Relaxed structures: Pnma TiSi(001) on P63/mmc Ru(0001)

2 cells of TiSi(001) on 7 of Ru(0001), with [1-10] along [5-4-10]; the film is strained by −1.6% and −4.9% in the plane and +1.4% along its normal. The learned potential PET-MAD placed the film on the substrate, for up to three pairs of terminations. DFT then relaxed up to 6 Å on each side of the interface, with the rest of the substrate held and the rest of the film rigid, and the same atoms of each slab alone.

The interface (42 Ru, 20 Si and 20 Ti atoms), relaxed in r2SCAN+rVV10:
82
Lattice="-1.3496 7.0126 0 -5.3983 -4.6751 0 0 0 38.4" pbc="T T F"
Ru -5.397 -3.118 7.363
Ru -4.048 -0.78 7.363
Ru -1.349 -0.78 7.363
Ru -5.397 1.557 7.363
Ru -2.698 1.557 7.363
Ru -4.048 3.895 7.363
Ru -1.349 3.895 7.363
Ru -5.398 -1.558 9.415
Ru -2.699 -1.558 9.415
Ru -4.049 0.779 9.415
Ru -1.349 0.78 9.415
Ru -5.398 3.117 9.415
Ru -2.699 3.117 9.415
Ru -1.349 5.455 9.415
Ru -5.399 -3.118 11.567
Ru -4.049 -0.78 11.567
Ru -1.35 -0.78 11.567
Ru -5.399 1.557 11.567
Ru -2.7 1.557 11.567
Ru -4.049 3.895 11.567
Ru -1.35 3.895 11.567
Ru -2.712 -1.561 13.715
Ru -5.405 -1.549 13.708
Ru -4.046 0.771 13.696
Ru -1.346 0.772 13.694
Ru -5.403 3.119 13.706
Ru -2.693 3.125 13.704
Ru -1.355 5.44 13.705
Ru -5.395 -3.083 15.819
Ru -4.068 -0.772 15.845
Ru -1.353 -0.794 15.802
Ru -5.392 1.54 15.782
Ru -2.697 1.597 15.767
Ru -4.014 3.874 15.816
Ru -1.383 3.849 15.858
Ru -1.35 0.839 17.819
Ru -5.386 3.105 17.844
Ru -2.722 -1.542 17.898
Ru -3.993 0.886 17.901
Ru -1.38 5.456 17.888
Ru -5.397 -1.516 18.115
Ru -2.754 3.304 18.77
Si -3.855 -0.494 19.821
Si -5.446 1.527 19.793
Si -1.133 1.829 19.934
Ti -1.312 -0.767 19.973
Ti -3.965 -2.954 20.089
Ti -5.988 -0.699 21.115
Si -3.065 4.042 21.122
Ti -3.334 1.564 21.172
Ti -3.255 -1.187 22.371
Ti -0.595 1.191 22.368
Si -2.016 5.701 22.448
Si -4.851 3.239 22.476
Si -5.479 -1.343 23.59
Si -2.784 0.988 23.61
Ti -5.288 1.153 23.739
Ti -2.593 3.509 23.691
Ti -1.259 -0.779 24.947
Ti -3.952 -3.107 24.952
Si -3.757 -0.613 25.049
Si -1.058 1.725 25.049
Si -5.782 1.726 26.139
Si -3.083 4.063 26.139
Ti -5.986 -0.762 26.213
Ti -3.287 1.576 26.213
Ti -3.251 -1.196 27.497
Ti -0.551 1.141 27.497
Si -4.805 3.326 27.547
Si -2.106 5.663 27.547
Si -5.471 -1.359 28.668
Si -2.772 0.979 28.668
Ti -5.276 1.139 28.713
Ti -2.577 3.476 28.713
Ti -3.95 -3.117 29.968
Ti -1.251 -0.78 29.968
Si -3.739 -0.632 30.23
Si -1.04 1.706 30.23
Ti -6.1 -0.633 31.107
Ti -3.401 1.705 31.107
Si -5.846 1.799 31.207
Si -3.146 4.137 31.207

The strained slab of Pnma TiSi(001) alone (20 Si and 20 Ti atoms), relaxed in r2SCAN+rVV10:
40
Lattice="-1.3496 7.0126 0 -5.3983 -4.6751 0 0 0 25.6" pbc="T T F"
Si -3.822 -0.546 7.113
Si -1.123 1.792 7.113
Ti -4.076 -2.979 7.229
Ti -1.377 -0.641 7.229
Si -5.768 1.703 8.114
Si -3.069 4.04 8.114
Ti -5.948 -0.818 8.42
Ti -3.249 1.519 8.42
Ti -3.249 -1.201 9.645
Ti -0.55 1.136 9.645
Si -4.791 3.304 9.672
Si -2.092 5.642 9.672
Si -5.469 -1.366 10.839
Si -2.769 0.971 10.839
Ti -5.275 1.139 10.862
Ti -2.575 3.477 10.862
Ti -3.939 -3.136 12.153
Ti -1.24 -0.799 12.153
Si -3.743 -0.633 12.256
Si -1.044 1.704 12.256
Si -5.768 1.705 13.345
Si -3.069 4.042 13.345
Ti -5.972 -0.782 13.42
Ti -3.273 1.555 13.42
Ti -3.237 -1.217 14.704
Ti -0.538 1.12 14.704
Si -4.791 3.305 14.754
Si -2.092 5.643 14.754
Si -5.458 -1.379 15.875
Si -2.759 0.958 15.875
Ti -5.262 1.118 15.919
Ti -2.563 3.455 15.919
Ti -3.936 -3.138 17.174
Ti -1.237 -0.8 17.174
Si -3.725 -0.652 17.437
Si -1.026 1.685 17.437
Ti -6.087 -0.653 18.313
Ti -3.387 1.684 18.313
Si -5.832 1.778 18.414
Si -3.133 4.116 18.414
